Relaxed structures: Ge0.90625Sn0.09375/Si0.375Ge0.625 on Ge(001)

Each layer is strained to the substrate's lattice, and an alloy is one quasirandom cell.

A superlattice of the two layers (Ge73Si20Sn3), relaxed in r2SCAN:
96
Lattice="7.9903 0 0 0 7.9903 0 0 0 33.903" pbc="T T T"
Ge 4.009 4.024 0.732
Ge 4.013 7.956 0.726
Ge 7.978 3.991 0.759
Ge 7.973 7.988 0.754
Ge 2.006 0.005 2.121
Ge 2.007 3.986 2.157
Ge 5.984 4.01 2.194
Ge 5.983 7.97 2.194
Ge 1.996 6.015 3.54
Ge 2.017 1.971 3.566
Ge 5.975 1.994 3.605
Ge 5.991 5.99 3.648
Ge 0.021 1.974 4.981
Ge 3.975 1.976 5.045
Ge 0.048 6.008 5.014
Ge 3.943 6.009 5.016
Ge 0.104 3.976 6.372
Ge 3.88 4.006 6.416
Ge 0.023 0.012 6.459
Ge 3.973 7.971 6.502
Ge 1.971 3.969 7.94
Sn 6.007 4.056 7.864
Ge 6.014 7.943 7.873
Ge 1.977 0.02 7.955
Ge 1.915 5.989 9.338
Ge 1.989 1.996 9.445
Ge 6.092 6.087 9.417
Sn 5.98 1.92 9.535
Ge 0.03 6.016 10.897
Sn 3.981 6.009 10.901
Ge 0.105 1.987 10.999
Ge 3.872 1.981 11.016
Ge 0.025 4.019 12.367
Ge 0.048 7.975 12.398
Ge 3.947 0.061 12.489
Ge 3.97 3.934 12.456
Ge 6.013 0.024 13.812
Ge 6.013 3.975 13.812
Ge 1.976 4.009 13.869
Ge 1.975 7.981 13.904
Ge 5.994 5.995 15.218
Ge 1.969 2.003 15.291
Ge 6.023 1.999 15.27
Ge 1.994 5.991 15.311
Ge 3.999 1.998 16.68
Ge 7.987 1.998 16.739
Ge 4.023 5.997 16.69
Ge 7.961 5.996 16.696
Si 4.007 3.996 18.041
Si 4.027 0.004 18.062
Si 7.98 4.011 18.066
Si 7.96 7.978 18.087
Si 5.987 0.02 19.421
Ge 2.006 4.034 19.403
Ge 5.986 3.976 19.424
Ge 2.006 7.955 19.417
Ge 1.997 2.006 20.793
Si 5.993 1.972 20.776
Si 2.028 5.988 20.825
Ge 5.964 6.021 20.812
Ge 4.028 1.998 22.168
Ge 7.957 1.998 22.178
Ge 0.028 5.991 22.19
Si 3.971 5.992 22.184
Ge 0.008 0.004 23.602
Ge 4.022 4.017 23.58
Ge 7.965 3.99 23.62
Ge 3.988 7.968 23.562
Ge 2.012 0.029 25.014
Ge 2.012 3.967 25.012
Si 5.98 4.002 24.986
Ge 5.98 7.982 24.986
Si 2.03 1.995 26.405
Ge 5.962 2.025 26.375
Ge 2.025 5.996 26.412
Ge 5.964 5.963 26.382
Ge 0.026 1.998 27.77
Si 3.974 1.998 27.765
Si 4.007 5.991 27.788
Ge 7.978 5.991 27.793
Si 4.023 0.004 29.098
Si 7.966 0.001 29.148
Si 0.007 3.994 29.137
Si 3.989 3.99 29.085
Si 5.982 0.026 30.466
Ge 2.012 4.024 30.485
Ge 5.981 3.965 30.461
Ge 2.012 7.959 30.474
Si 5.986 1.973 31.829
Ge 5.963 6.015 31.843
Ge 2.005 1.993 31.87
Si 2.029 5.994 31.885
Ge 4.038 1.993 33.242
Ge 7.948 1.992 33.233
Ge 0.017 5.992 33.234
Si 3.983 5.993 33.234
